Relaxed surfaces of Pb2GeSnTe4 (Cm)

Miller indices refer to the conventional cell with roughly a = 7.8 Å, b = 4.4 Å, c = 14.9 Å, beta = 100.6°. A slab's termination, or an adsorbate's site, needn't be the most stable one. Unless it was free, the lattice is the bulk crystal's, which may come from another functional.

A (11-3) slab (4 Ge, 8 Pb, 4 Sn and 16 Te atoms), relaxed in r2SCAN+rVV10 with the first 16 atoms held:
32
Lattice="4.5152 0 0 0.0659 17.8604 0 0 0 24.211" pbc="T T F"
Pb 2.203 6.815 10.392
Te 0.081 9.148 10.41
Ge 2.061 11.144 10.379
Pb 2.224 2.197 10.526
Te 0.09 4.518 10.543
Te 0.108 13.281 10.65
Sn 2.2 15.474 10.558
Te 0.145 17.747 10.664
Ge 4.387 13.365 13.547
Pb 4.529 9.037 13.561
Te 2.407 11.37 13.578
Pb 0.035 4.419 13.694
Te 2.416 6.74 13.712
Sn 4.526 17.696 13.727
Te 2.406 2.109 13.832
Te 2.434 15.503 13.818
Te 2.395 6.959 7.313
Te 2.369 2.277 7.371
Pb 4.443 4.566 7.479
Te 2.392 15.525 7.506
Ge 4.237 9.022 7.639
Te 2.34 11.093 7.558
Pb 4.501 17.809 7.592
Sn 4.364 13.296 7.663
Te 0.141 13.537 16.497
Pb 2.216 11.249 16.635
Ge 2.023 15.54 16.559
Te 0.168 8.976 16.725
Sn 2.13 2.038 16.788
Te 0.17 4.347 16.834
Pb 2.246 6.644 16.763
Te 0.195 17.679 16.767

A (010) slab (5 Ge, 10 Pb, 5 Sn and 20 Te atoms), relaxed in r2SCAN+rVV10:
40
Lattice="7.86 0 0 -2.7539 14.6237 0 0 0 23.3125" pbc="T T F"
Te 2.465 12.64 7.114
Te 2.537 1.913 7.181
Pb 0.218 0.095 7.264
Te 5.139 8.761 7.346
Pb 0.146 10.853 7.315
Sn 5.477 3.894 7.382
Te -0.071 5.539 7.365
Ge 2.937 7.352 7.604
Pb 3.967 0.01 9.225
Te 6.569 1.852 9.336
Sn 1.384 3.685 9.339
Ge -1.243 7.173 9.314
Pb 3.833 10.873 9.307
Te -1.422 12.666 9.317
Te 1.235 8.827 9.415
Te 3.966 5.502 9.478
Pb 0.22 0.068 11.656
Te 2.606 1.798 11.656
Sn 5.534 3.795 11.656
Te -0.085 5.506 11.656
Ge 3.043 7.346 11.656
Te 5.14 8.888 11.656
Pb 0.139 10.895 11.656
Te 2.476 12.704 11.656
Te 3.966 5.502 13.834
Te 1.235 8.827 13.898
Te 6.569 1.852 13.976
Sn 1.384 3.685 13.974
Ge -1.243 7.173 13.999
Pb 3.833 10.873 14.006
Te -1.422 12.666 13.995
Pb 3.967 0.01 14.088
Ge 2.937 7.352 15.708
Sn 5.477 3.894 15.93
Te -0.071 5.539 15.948
Pb 0.218 0.095 16.049
Te 5.139 8.761 15.967
Pb 0.146 10.853 15.998
Te 2.537 1.913 16.131
Te 2.465 12.64 16.199

A (101) slab (4 Ge, 8 Pb, 4 Sn and 16 Te atoms), relaxed in r2SCAN+rVV10 with the first 16 atoms held:
32
Lattice="4.4462 0 0 0 18.0695 0 0 0 24.3416" pbc="T T F"
Sn 2.223 11.41 10.391
Ge 2.223 15.672 10.401
Pb 2.223 6.849 10.526
Te 0 13.801 10.54
Pb 2.223 2.143 10.61
Te 0 9.304 10.555
Te 0 4.617 10.67
Te 0 17.98 10.771
Sn 0 13.718 13.571
Ge 0 17.98 13.582
Pb 0 9.157 13.707
Te 2.223 11.613 13.736
Te 2.223 16.11 13.72
Pb 0 4.451 13.791
Te 2.223 6.926 13.851
Te 2.223 2.219 13.951
Te 2.223 2.349 7.443
Te 2.223 7.084 7.368
Te 2.223 11.66 7.43
Pb 0 4.47 7.608
Sn 0 9.091 7.56
Te 2.223 15.755 7.616
Ge 0 13.473 7.747
Pb 0 17.912 7.709
Te 0 0.221 16.621
Te 0 13.853 16.65
Ge 2.223 1.993 16.661
Sn 2.223 15.873 16.671
Te 0 9.201 16.839
Pb 2.223 11.307 16.803
Te 0 4.448 16.918
Pb 2.223 6.543 16.905

A (201) slab (3 Ge, 6 Pb, 3 Sn and 12 Te atoms), relaxed in r2SCAN+rVV10 with the first 8 atoms held:
24
Lattice="4.4462 0 0 2.2231 16.0788 0 0 0 24.5238" pbc="T T F"
Te 4.446 11.656 10.784
Ge 2.223 13.517 11.019
Te 4.446 15.707 11.837
Pb 4.446 1.847 12.122
Te 2.223 4.261 12.67
Pb 4.446 6.477 12.97
Te 2.223 8.879 13.484
Sn 4.446 10.975 13.74
Te 2.222 10.063 7.381
Ge 4.433 11.72 7.943
Te 2.212 14.153 8.331
Pb 2.179 0.125 8.758
Te 4.45 2.632 9.035
Pb 2.209 4.672 9.567
Te 4.454 7.172 9.856
Sn 2.222 9.158 10.139
Te 2.227 13.285 14.237
Ge 4.206 15.248 14.546
Te 4.504 1.245 15.299
Pb 2.175 3.419 15.622
Te 4.525 5.905 16.22
Pb 2.266 8.005 16.411
Te 4.525 10.7 16.967
Sn 2.292 12.631 17.112

A (11-2) slab (3 Ge, 6 Pb, 3 Sn and 12 Te atoms), relaxed in r2SCAN+rVV10 with the first 8 atoms held:
24
Lattice="4.5152 0 0 2.2551 15.9564 0 0 0 24.3701" pbc="T T F"
Te 2.297 10.825 10.757
Sn 4.39 12.992 11.102
Te 2.335 15.199 11.657
Pb 2.224 1.535 11.981
Te 4.605 3.806 12.459
Pb 2.203 6.087 12.767
Te 4.596 8.37 13.247
Ge 2.061 10.332 13.613
Te 4.469 9.165 7.326
Sn 2.172 11.073 7.759
Te 4.481 13.636 8.184
Pb 6.681 15.672 8.566
Te 2.254 2.227 8.901
Pb 4.426 4.298 9.365
Te 2.26 6.755 9.747
Ge 4.397 8.581 9.971
Te 4.616 12.413 14.187
Sn 2.136 14.702 14.602
Te 2.35 0.872 15.181
Pb 4.465 3.132 15.455
Te 2.36 5.395 16.09
Pb 4.558 7.523 16.164
Te 2.365 10.027 16.709
Ge 4.593 11.724 16.829
